Relaxed structures from a DFT study of these cases:
- an O vacancy with added 2 H near the interface of amorphous HfO2 on amorphous InGa3Zn2O8
- an O vacancy near the interface of amorphous HfO2 on amorphous InGa3Zn2O8

They can include metastable forms and reference structures, such as a clean host or a free molecule. Learned potentials proposed many of the starting structures, and made any amorphous part.

A periodic cell (Ga30H2Hf40In10O159Zn20, charge +4), relaxed in r2SCAN:
261
Lattice="11 0 0 0 11 0 0 0 25.96" pbc="T T T"
O 0.707 1.293 0.31
Ga 0.929 4.778 0.285
Ga 1.894 9.325 0.554
O 4.367 0.001 0.66
O 4.585 5.72 0.744
O 0.659 7.99 0.809
O 3.557 8.47 0.911
Zn 4.837 1.9 0.996
In 9.684 2.513 1.034
O 10.35 5.793 0.98
O 7.754 9.947 1.34
Zn 7.34 0.845 1.75
O 1.917 5.53 1.724
O 7.251 5.886 1.702
Zn 7.15 7.98 1.779
In 9.854 9.847 1.803
O 1.101 10.367 1.91
Ga 1.449 1.339 2.043
O 3.209 2.064 2.149
Zn 5.774 4.605 2.061
Ga 4.589 9.81 2.109
O 6.267 2.666 2.185
O 0.639 3.115 2.255
Ga 0.583 6.801 2.305
O 9.122 7.792 2.315
O 9.394 0.911 2.396
In 3.545 6.818 2.438
O 8.963 3.765 2.617
Ga 8.944 5.661 2.554
Zn 2.713 3.869 2.68
O 5.328 8.112 2.864
O 5.843 0.1 2.992
O 1.784 7.904 3.18
O 4.314 4.939 3.382
O 3.425 10.248 3.481
O 10.627 5.856 3.592
Zn 4.142 1.1 3.68
Zn 7.551 2.962 3.676
Ga 1.596 9.738 3.689
Ga 0.181 4.106 3.777
O 1.21 0.865 3.971
O 10.313 9.724 3.969
O 8.167 6.145 4.304
In 10.099 0.877 4.401
In 9.066 8.044 4.456
Ga 6.776 10.733 4.519
O 1.908 4.311 4.552
Ga 5.526 7.893 4.722
O 3.605 6.994 4.83
O 7.124 8.972 4.777
O 8.023 1.122 4.865
O 10.337 3.017 4.995
Ga 3.487 5.133 5.076
O 3.76 2.217 5.169
O 6.741 3.647 5.29
O 1.682 9.437 5.548
Ga 7.333 5.332 5.686
In 1.915 1.565 5.834
O 5.928 6.496 5.862
O 5.855 0.47 5.954
Ga 2.82 8.139 6.025
Zn 5.056 3.095 6.201
O 4.592 8.875 6.315
O 10.844 0.434 6.414
O 9.783 8.015 6.406
Zn 0.042 9.435 6.54
Ga 7.407 1.478 6.655
Ga 10.426 3.561 6.737
O 3.691 4.717 6.925
Ga 4.676 10.597 7.023
O 10.898 5.263 7.225
O 2.984 0.295 7.262
O 1.069 2.829 7.263
O 9.004 2.537 7.425
O 8.208 5.376 7.353
Zn 5.627 7.508 7.442
Zn 1.782 5.393 7.506
Ga 9.617 6.598 7.505
O 2.093 7.386 7.536
O 8.179 0.03 7.692
O 6.26 2.561 7.678
Ga 9.869 0.836 7.899
O 7.174 8.045 8.445
O 0.415 9.821 8.559
Ga 2.13 10.532 8.697
O 5.549 10.74 8.669
In 7.684 3.768 8.815
Ga 7.236 9.833 8.835
Ga 4.245 4.825 8.884
O 4.525 6.855 8.921
Zn 1.78 2.69 8.963
Zn 5.293 1.708 9.151
O 3.772 3.012 9.213
O 10.011 7.257 9.251
Ga 2.774 7.493 9.297
O 3.328 9.34 9.435
O 6.027 4.852 9.547
O 2.46 5.541 9.519
O 10.253 1.239 9.61
O 2.029 0.866 9.932
Ga 10.92 8.746 9.956
O 9.216 4.266 10.139
In 6.301 6.915 10.14
O 7.358 2.081 10.228
O 8.485 10.15 10.333
Ga 9.639 5.986 10.537
O 1.408 7.859 10.635
O 6.103 9.097 10.649
Ga 8.755 0.987 10.665
O 1.216 3.3 10.72
Ga 4.535 10.118 10.663
O 4.745 0.999 10.987
Zn 0.54 0.542 11.08
O 8.181 6.904 11.205
In 3.066 2.219 11.324
Ga 1.88 5.068 11.28
O 0.022 5.524 11.627
Zn 6.241 2.099 11.817
In 10.325 3.369 11.777
O 3.482 4.203 11.789
O 0.002 9.671 11.75
Ga 7.436 9.664 11.791
O 5.385 6.561 12.01
H 7.971 6.837 12.148
O 9.929 1.289 12.161
O 4.125 9.527 12.371
O 7.154 0.415 12.482
Ga 1.018 8.073 12.517
Ga 4.919 4.938 12.603
O 2.048 1.038 12.818
O 2.023 6.392 12.824
Zn 5.417 8.202 13.022
O 5.88 3.435 13.105
O 7.365 8.568 13.199
O 0.952 3.66 13.322
Zn 10.276 10.655 13.35
O 10.432 7.473 13.438
O 9.356 4.341 13.472
Zn 2.913 10.39 13.519
Hf 0.046 5.526 13.837
O 1.892 8.63 14.108
Hf 1.307 2.089 14.444
O 4.309 5.26 14.409
Zn 8.892 8.187 14.365
Hf 6.984 0.569 14.47
Hf 2.989 6.821 14.662
O 8.813 10.484 14.677
O 4.768 8.05 14.91
O 0.46 0.05 14.996
H 4.353 8.933 15.016
O 5.278 1.636 15.079
O 10.48 2.411 15.212
Hf 5.335 3.7 15.235
O 1.579 5.581 15.246
O 8.038 1.924 15.427
O 3.116 10.502 15.43
Hf 8.88 3.911 15.462
O 7.006 4.731 15.523
O 6.019 10.22 15.486
O 10.104 5.529 15.656
O 2.604 2.69 15.763
Hf 9.725 0.775 16.065
O 8.102 7.823 16.051
Hf 1.373 9.445 16.241
Hf 4.536 0.356 16.592
O 2.613 7.653 16.55
O 10.977 7.883 16.663
Hf 6.331 8.573 16.651
Hf 0.697 5.971 17.047
O 0.31 3.797 17.181
O 5.237 3.801 17.206
O 10.368 10.234 17.365
O 8.539 4.128 17.499
O 5.505 6.963 17.51
O 6.124 1.005 17.742
Hf 2.084 3.058 17.695
Hf 6.889 5.37 17.798
Hf 9.26 8.311 17.777
O 4.867 9.593 17.759
O 9.507 1.643 17.869
O 2.284 10.001 17.872
O 3.624 1.623 18.008
O 2.367 5.049 18.003
O 7.564 9.509 18.004
Hf 3.61 7.973 18.435
O 1.111 1.471 18.551
O 8.256 6.694 18.591
Hf 10.071 3.486 18.788
Hf 5.414 2.65 18.924
O 10.778 5.663 18.859
O 1.684 7.52 19.081
Hf 10.318 0.3 19.196
Hf 6.683 10.925 19.418
Hf 2.797 0.287 19.481
O 6.245 4.569 19.463
O 10.165 8.333 19.568
O 3.896 6.404 19.719
O 7.109 1.98 19.89
O 1.007 3.715 20.008
Hf 1.83 5.616 19.965
O 4.801 0.842 20.091
O 3.455 9.334 20.084
O 8.927 4.392 20.165
O 0.92 10.608 20.241
O 8.602 10.712 20.157
O 10.044 1.982 20.395
O 4.239 3.363 20.432
Hf 9.485 6.359 20.428
Hf 0.953 8.646 20.673
O 6.308 9.706 21.034
O 2.456 1.526 21.128
Hf 4.771 5.25 21.23
O 0.423 6.634 21.3
O 8.144 7.6 21.307
Hf 7.696 3.253 21.357
Hf 0.669 2.284 21.511
O 2.7 5.491 21.772
Hf 4.482 8.968 21.899
Hf 8.28 9.539 21.875
O 6.665 4.847 22.009
O 5.381 7.111 22.039
O 10.403 9.358 22.004
Hf 4.29 1.947 22.062
O 2.379 8.312 22.148
O 9.149 5.551 22.38
O 6.289 2.106 22.515
O 4.262 10.895 22.526
O 4.302 3.932 22.923
Hf 7.321 6.611 22.946
O 8.746 2.793 23.001
O 0.532 3.504 23.055
Hf 1.708 6.656 23.15
O 0.53 0.916 23.186
O 7.386 8.618 23.533
O 8.821 10.707 23.52
Hf 10.819 10.12 23.812
Hf 9.703 4.386 23.932
O 3.253 1.678 24.024
O 0.426 8.136 23.997
O 4.377 8.874 24.022
Hf 7.159 2.148 24.43
O 3.214 6.321 24.412
O 5.906 5.912 24.492
O 6.14 0.254 24.642
Hf 1.338 2.181 24.636
O 0.394 5.734 24.557
Hf 3.994 10.812 24.568
O 8.642 6.369 24.672
Hf 4.215 4.449 24.818
O 1.975 10.226 24.925
O 8.165 3.802 25.225
Hf 7.598 9.954 25.171
O 5.505 2.973 25.412
Hf 10.278 7.311 25.432
Hf 4.754 7.423 25.374
O 10.766 3.451 25.5
O 2.403 3.8 25.5
O 9.714 9.375 25.548
Zn 7.305 5.414 25.825
O 8.238 1.18 25.883
O 6.404 8.36 25.942

A periodic cell (Ga30H2Hf40In10O159Zn20, charge +2), relaxed in r2SCAN:
261
Lattice="11 0 0 0 11 0 0 0 25.96" pbc="T T T"
O 6.319 8.383 0.004
O 0.613 1.284 0.34
Ga 0.88 4.801 0.259
Ga 1.835 9.302 0.541
O 4.289 10.977 0.647
O 4.521 5.708 0.736
O 0.65 7.926 0.757
O 3.486 8.442 0.904
Zn 4.768 1.877 0.985
In 9.672 2.458 1.046
O 10.278 5.776 0.968
O 7.696 9.942 1.35
Zn 7.266 0.841 1.716
O 1.848 5.497 1.724
O 7.191 5.868 1.685
Zn 7.122 7.953 1.777
In 9.803 9.848 1.798
O 1.037 10.335 1.885
Ga 1.388 1.306 2.075
O 3.152 2.023 2.146
O 6.219 2.618 2.13
Zn 5.729 4.575 2.1
Ga 4.527 9.762 2.071
O 0.585 3.061 2.31
Ga 0.504 6.772 2.286
O 9.129 7.793 2.251
O 9.338 0.879 2.416
Ga 8.909 5.59 2.493
In 3.462 6.783 2.458
O 8.879 3.713 2.55
Zn 2.665 3.831 2.693
O 5.259 8.077 2.826
O 5.761 0.063 2.965
O 1.685 7.872 3.167
O 4.253 4.92 3.376
O 3.351 10.147 3.441
Zn 7.551 2.828 3.621
O 10.576 5.798 3.573
Zn 4.021 0.991 3.669
Ga 1.502 9.692 3.687
Ga 0.181 4.073 3.84
O 10.326 9.677 3.944
O 1.185 0.789 3.987
O 8.127 6.143 4.178
In 10.091 0.835 4.422
In 9.103 7.982 4.42
Ga 6.76 10.665 4.433
O 1.905 4.255 4.546
Ga 5.489 7.918 4.666
O 7.139 8.909 4.65
O 8.007 1.031 4.838
O 3.474 6.955 4.822
O 10.256 2.968 4.977
O 6.59 3.603 5.062
Ga 3.433 5.116 5.122
O 3.676 1.946 5.241
Ga 7.191 5.259 5.425
O 1.684 9.44 5.561
O 5.864 6.473 5.693
O 5.914 0.255 5.962
In 1.882 1.271 5.979
Ga 2.802 8.117 6.048
Zn 5.011 2.981 6.065
O 4.61 8.755 6.298
O 10.836 0.322 6.421
O 9.755 7.97 6.394
Zn 0.076 9.329 6.625
Ga 7.471 1.192 6.68
Ga 10.383 3.463 6.74
O 4.024 4.59 6.793
O 10.616 5.24 7.058
O 7.991 5.274 7.095
Ga 4.764 10.432 7.084
O 0.947 2.626 7.313
O 3.09 0.117 7.417
O 8.98 2.346 7.399
Zn 5.692 7.308 7.374
O 6.246 2.358 7.484
Ga 9.211 6.623 7.506
O 2.087 7.516 7.634
O 8.315 10.789 7.678
Ga 9.937 0.703 7.988
Zn 1.008 5.923 8.076
O 7.44 7.678 8.218
In 7.494 3.775 8.465
O 0.521 9.808 8.578
O 5.779 10.405 8.641
Ga 4.098 4.737 8.702
Ga 7.53 9.479 8.781
O 4.563 6.829 8.876
Ga 2.248 10.441 8.908
Zn 5.345 1.705 9.014
Zn 1.623 2.651 9.027
O 3.686 2.92 9.054
O 10.306 6.92 9.1
O 5.888 4.721 9.392
Ga 2.881 7.512 9.361
O 2.389 5.543 9.464
O 9.221 4.19 9.613
O 10.202 1.172 9.706
O 3.486 9.296 9.68
Ga 10.841 8.671 9.88
O 9.074 9.333 10.027
O 1.988 0.811 10.056
O 7.303 2.25 10.07
In 6.343 6.647 10.092
Ga 9.072 2.45 10.491
Ga 9.72 5.724 10.468
O 6.577 8.867 10.483
Ga 5.028 10.045 10.5
O 1.413 7.84 10.571
O 4.943 0.952 10.706
O 1.339 3.243 10.828
Zn 0.415 0.442 11.101
In 3.27 2.208 11.141
O 8.266 6.669 11.08
Ga 1.945 4.995 11.312
Ga 8.208 8.496 11.406
O 3.678 4.262 11.56
Zn 6.312 2.182 11.731
O 0.027 5.364 11.684
O 0.063 9.583 11.789
O 5.499 6.588 12.004
In 10.557 2.998 12.343
O 4.919 9.742 12.368
Ga 1.188 8.091 12.453
H 6.074 10.848 12.55
Ga 5.017 4.937 12.571
O 6.836 0.515 12.668
O 2.127 6.36 12.777
O 0.361 1.103 13.016
O 3.22 1.226 12.956
O 5.96 3.457 13.144
Zn 5.77 8.152 13.121
O 7.783 8.601 13.175
Zn 10.411 10.399 13.437
O 1.272 3.688 13.488
O 10.712 7.487 13.494
Zn 3.503 10.344 13.48
H 8.036 9.409 13.68
O 9.664 4.202 13.841
Hf 0.226 5.514 13.862
O 2.312 8.713 13.891
Hf 1.932 1.971 14.252
O 4.313 5.28 14.295
Hf 7.153 0.854 14.593
Hf 3.191 6.915 14.615
O 8.806 10.698 14.585
O 4.999 7.904 14.871
Zn 9.684 7.841 15.068
O 0.168 10.27 15.196
O 5.486 1.808 15.271
Hf 5.178 3.774 15.324
O 1.638 5.766 15.307
O 2.964 10.94 15.312
O 8.548 2.14 15.39
O 6.116 10.395 15.447
O 3.104 3.015 15.588
Hf 8.856 4.183 15.724
O 6.973 4.852 15.667
O 10.053 5.896 15.662
O 0.737 1.745 15.9
Hf 9.984 0.751 16.099
O 8.09 8.03 16.093
Hf 1.641 9.427 16.149
Hf 4.559 0.423 16.547
O 2.732 7.667 16.55
Hf 6.174 8.582 16.454
O 10.953 8.047 16.758
O 0.005 3.979 16.98
Hf 0.663 6.109 17.09
Hf 1.843 2.957 17.263
O 5.243 3.927 17.311
O 4.647 9.594 17.494
O 5.459 7.038 17.593
O 9.839 10.349 17.57
O 8.427 4.219 17.702
O 6.016 1.036 17.813
O 2.072 10.214 17.844
O 3.492 1.698 17.914
O 9.609 1.794 17.863
Hf 6.764 5.425 17.936
Hf 9.017 8.458 17.926
O 2.168 4.828 18.024
O 7.24 9.452 18.146
Hf 3.638 7.937 18.462
O 1.045 1.761 18.743
O 8.162 6.743 18.7
Hf 10.069 3.592 18.863
O 10.724 5.698 18.88
Hf 5.265 2.698 18.958
O 1.661 7.47 18.995
Hf 10.171 0.432 19.264
Hf 2.656 0.44 19.445
Hf 6.568 10.948 19.474
O 6.144 4.584 19.614
O 10.121 8.329 19.611
O 3.845 6.333 19.695
O 6.982 2.011 19.901
Hf 1.781 5.574 19.967
O 3.391 9.35 20.017
O 4.649 0.872 20.079
O 8.85 4.45 20.228
O 0.814 10.661 20.199
O 8.491 10.739 20.19
O 0.72 3.886 20.322
O 9.852 2.053 20.486
O 4.122 3.375 20.489
Hf 9.454 6.396 20.469
Hf 0.918 8.678 20.592
O 6.221 9.744 21.099
O 2.34 1.558 21.201
Hf 7.632 3.259 21.343
Hf 4.731 5.249 21.28
O 0.408 6.697 21.29
O 8.082 7.625 21.337
Hf 0.541 2.304 21.565
O 2.657 5.535 21.786
Hf 4.39 8.987 21.892
Hf 8.214 9.555 21.901
O 5.318 7.135 22.024
O 10.349 9.402 21.988
Hf 4.188 1.968 22.094
O 6.63 4.85 22.095
O 2.309 8.365 22.126
O 9.141 5.618 22.434
O 6.208 2.106 22.521
O 4.171 10.907 22.527
O 8.681 2.807 23.004
O 4.232 3.945 22.955
Hf 7.277 6.623 22.972
O 0.469 3.488 23.143
Hf 1.64 6.695 23.133
O 0.445 0.922 23.238
O 8.754 10.719 23.533
O 7.337 8.628 23.566
Hf 10.752 10.121 23.81
Hf 9.638 4.385 23.953
O 0.335 8.14 23.98
O 4.312 8.872 24.013
O 3.183 1.676 24.056
Hf 7.093 2.151 24.42
O 3.135 6.335 24.419
O 5.832 5.933 24.492
O 6.071 0.253 24.647
O 0.336 5.747 24.556
Hf 3.924 10.807 24.565
Hf 1.27 2.176 24.669
O 8.559 6.372 24.712
Hf 4.146 4.462 24.852
O 1.908 10.219 24.92
O 8.088 3.798 25.216
Hf 7.533 9.964 25.188
O 5.435 2.971 25.404
Hf 10.206 7.319 25.435
Hf 4.683 7.426 25.377
O 10.704 3.463 25.531
O 2.346 3.792 25.519
O 9.659 9.379 25.555
Zn 7.208 5.387 25.82
O 8.185 1.165 25.867

A periodic cell (Ga30H2Hf40In10O159Zn20, charge +2), relaxed in r2SCAN:
261
Lattice="11 0 0 0 11 0 0 0 25.96" pbc="T T T"
O 6.311 8.379 0.007
O 0.599 1.28 0.34
Ga 0.884 4.803 0.253
Ga 1.83 9.305 0.542
O 4.275 10.982 0.649
O 4.515 5.711 0.75
O 0.632 7.94 0.765
O 3.48 8.444 0.908
Zn 4.76 1.88 0.983
In 9.657 2.469 1.04
O 10.278 5.782 0.972
O 7.692 9.939 1.353
Zn 7.261 0.842 1.709
O 1.841 5.495 1.729
O 7.186 5.868 1.691
Zn 7.112 7.953 1.773
In 9.797 9.85 1.79
O 1.038 10.34 1.896
Ga 1.381 1.307 2.068
O 3.143 2.024 2.147
O 6.211 2.634 2.135
Zn 5.704 4.585 2.087
Ga 4.512 9.768 2.071
O 0.58 3.06 2.313
Ga 0.502 6.776 2.285
O 9.115 7.793 2.262
O 9.328 0.887 2.414
Ga 8.905 5.611 2.497
In 3.46 6.781 2.458
O 8.897 3.728 2.573
Zn 2.648 3.828 2.701
O 5.25 8.085 2.833
O 5.755 0.074 2.951
O 1.689 7.876 3.162
O 4.234 4.912 3.388
O 3.352 10.159 3.458
Zn 7.531 2.865 3.614
O 10.576 5.811 3.581
Zn 4.023 1.006 3.672
Ga 1.502 9.694 3.691
Ga 0.153 4.075 3.826
O 10.306 9.691 3.942
O 1.172 0.801 3.994
O 8.127 6.157 4.193
In 10.075 0.838 4.417
In 9.085 8.005 4.423
Ga 6.749 10.685 4.422
O 1.875 4.233 4.572
Ga 5.475 7.94 4.671
O 7.124 8.934 4.671
O 7.995 1.053 4.838
O 3.459 6.945 4.833
O 10.262 2.974 5
O 6.613 3.619 5.098
Ga 3.406 5.109 5.127
O 3.672 2.008 5.219
Ga 7.192 5.288 5.447
O 1.645 9.411 5.554
O 5.857 6.496 5.701
O 5.868 0.305 5.921
In 1.852 1.388 5.941
Ga 2.78 8.112 6.044
Zn 5.005 3.015 6.083
O 4.58 8.787 6.286
O 10.812 0.343 6.436
O 9.733 8.002 6.402
Zn 0.059 9.356 6.637
Ga 7.423 1.242 6.654
Ga 10.368 3.505 6.75
O 3.993 4.609 6.814
Ga 4.685 10.496 7.024
O 7.994 5.324 7.124
O 10.619 5.273 7.095
O 3.01 0.174 7.348
O 8.978 2.388 7.428
O 0.9 2.637 7.359
Zn 5.643 7.328 7.371
O 6.234 2.394 7.496
Ga 9.236 6.651 7.513
O 2.088 7.522 7.645
O 8.254 10.837 7.664
Ga 9.893 0.759 7.969
Zn 1.051 5.915 8.074
O 7.386 7.755 8.226
In 7.484 3.806 8.485
O 0.51 9.787 8.596
O 5.683 10.519 8.593
Ga 4.109 4.74 8.729
Ga 7.341 9.562 8.69
O 4.571 6.877 8.904
Ga 2.222 10.487 8.859
Zn 1.713 2.708 9.012
Zn 5.421 1.659 9.072
O 3.736 2.907 9.07
O 10.3 6.981 9.131
O 5.893 4.78 9.38
Ga 2.901 7.554 9.365
O 2.404 5.543 9.457
O 3.476 9.354 9.587
O 9.178 4.222 9.67
O 9.969 0.912 9.798
Ga 10.932 8.637 9.919
O 1.952 0.849 10.019
O 9.064 9.492 10.026
O 7.25 2.282 10.059
In 6.357 6.699 10.087
H 9.315 10.476 10.108
Ga 8.997 2.42 10.55
Ga 9.703 5.762 10.496
O 6.561 9.005 10.456
O 1.483 7.83 10.622
Ga 4.94 10.063 10.609
O 4.944 0.936 10.79
O 1.349 3.257 10.818
O 8.302 6.844 11.019
Zn 0.474 0.456 11.15
In 3.286 2.226 11.164
Ga 1.946 5.012 11.315
Ga 8.122 8.633 11.443
O 3.682 4.288 11.533
O 0.026 5.376 11.679
Zn 6.346 2.068 11.824
O 0.028 9.551 11.767
O 5.587 6.565 12.005
In 10.557 3.003 12.324
O 4.586 9.445 12.3
Ga 1.196 8.071 12.51
O 7.331 0.652 12.601
Ga 5.031 4.935 12.554
O 2.119 6.34 12.8
O 3.153 1.182 12.934
O 0.306 1.082 13.012
O 5.93 3.446 13.133
Zn 5.711 8.139 13.151
O 7.718 8.612 13.204
O 1.255 3.657 13.487
O 10.688 7.469 13.497
Zn 3.497 10.324 13.524
Zn 10.361 10.385 13.459
O 9.647 4.206 13.81
H 7.991 9.38 13.762
Hf 0.221 5.495 13.872
O 2.251 8.664 13.992
Hf 1.915 1.941 14.272
O 4.308 5.249 14.277
Hf 7.224 0.798 14.483
Hf 3.184 6.872 14.65
O 8.811 10.56 14.712
O 4.983 7.842 14.902
Zn 9.662 7.802 15.078
O 5.543 1.776 15.206
O 0.211 10.3 15.183
O 8.604 2.096 15.343
Hf 5.201 3.735 15.281
O 1.635 5.706 15.32
O 2.96 10.936 15.322
O 6.065 10.337 15.357
O 3.119 2.97 15.572
O 6.987 4.813 15.639
Hf 8.861 4.135 15.711
O 10.058 5.859 15.663
O 0.731 1.742 15.916
Hf 9.984 0.721 16.123
O 8.075 7.968 16.111
Hf 1.629 9.393 16.152
Hf 6.169 8.583 16.443
Hf 4.612 0.418 16.485
O 2.713 7.617 16.578
O 10.947 8.026 16.742
O 0.012 3.959 16.994
Hf 0.666 6.086 17.095
Hf 1.857 2.935 17.267
O 5.26 3.901 17.283
O 4.651 9.594 17.483
O 5.458 7.033 17.599
O 9.871 10.317 17.595
O 8.432 4.207 17.69
O 6.024 1.026 17.799
O 3.499 1.677 17.902
O 9.597 1.77 17.879
Hf 6.763 5.415 17.913
Hf 9.01 8.44 17.926
O 2.069 10.158 17.862
O 2.174 4.808 18.033
O 7.249 9.453 18.132
Hf 3.643 7.936 18.458
O 1.049 1.742 18.742
O 8.16 6.726 18.71
Hf 5.265 2.688 18.937
Hf 10.067 3.576 18.861
O 10.725 5.686 18.884
O 1.66 7.459 19.01
Hf 10.172 0.413 19.281
Hf 2.667 0.416 19.422
Hf 6.564 10.941 19.464
O 6.138 4.581 19.592
O 10.116 8.312 19.615
O 3.845 6.327 19.696
O 6.98 2.004 19.894
Hf 1.783 5.565 19.968
O 3.41 9.34 20.021
O 4.656 0.861 20.072
O 8.849 4.435 20.227
O 0.82 10.651 20.209
O 8.483 10.73 20.194
O 0.721 3.874 20.323
O 9.856 2.04 20.498
O 4.128 3.365 20.48
Hf 9.45 6.382 20.467
Hf 0.913 8.665 20.587
O 6.22 9.731 21.092
O 2.349 1.541 21.192
Hf 7.633 3.244 21.339
Hf 4.734 5.239 21.263
O 0.405 6.685 21.299
O 8.081 7.614 21.344
Hf 0.554 2.293 21.558
O 2.66 5.525 21.787
Hf 4.394 8.978 21.888
Hf 8.204 9.545 21.9
O 5.317 7.123 22.029
O 10.339 9.396 21.989
Hf 4.19 1.955 22.078
O 6.629 4.839 22.085
O 2.309 8.358 22.123
O 9.136 5.605 22.437
O 6.21 2.094 22.522
O 4.178 10.898 22.528
O 4.234 3.932 22.948
O 8.674 2.8 23.012
Hf 7.271 6.612 22.969
O 0.467 3.475 23.144
Hf 1.641 6.692 23.125
O 0.444 0.915 23.239
O 8.744 10.713 23.534
O 7.326 8.62 23.568
Hf 10.743 10.117 23.804
Hf 9.641 4.373 23.949
O 0.337 8.14 23.981
O 4.303 8.866 24.017
O 3.18 1.671 24.051
Hf 7.09 2.147 24.419
O 3.133 6.325 24.422
O 5.828 5.921 24.5
O 0.337 5.745 24.555
Hf 3.92 10.803 24.561
O 6.066 0.25 24.655
Hf 1.268 2.169 24.668
O 8.555 6.369 24.714
Hf 4.144 4.454 24.836
O 1.904 10.222 24.924
O 8.097 3.788 25.232
Hf 7.526 9.956 25.185
O 5.435 2.971 25.407
Hf 10.204 7.314 25.427
Hf 4.676 7.421 25.376
O 10.708 3.465 25.535
O 2.347 3.786 25.52
O 9.65 9.374 25.554
Zn 7.212 5.38 25.823
O 8.18 1.162 25.872
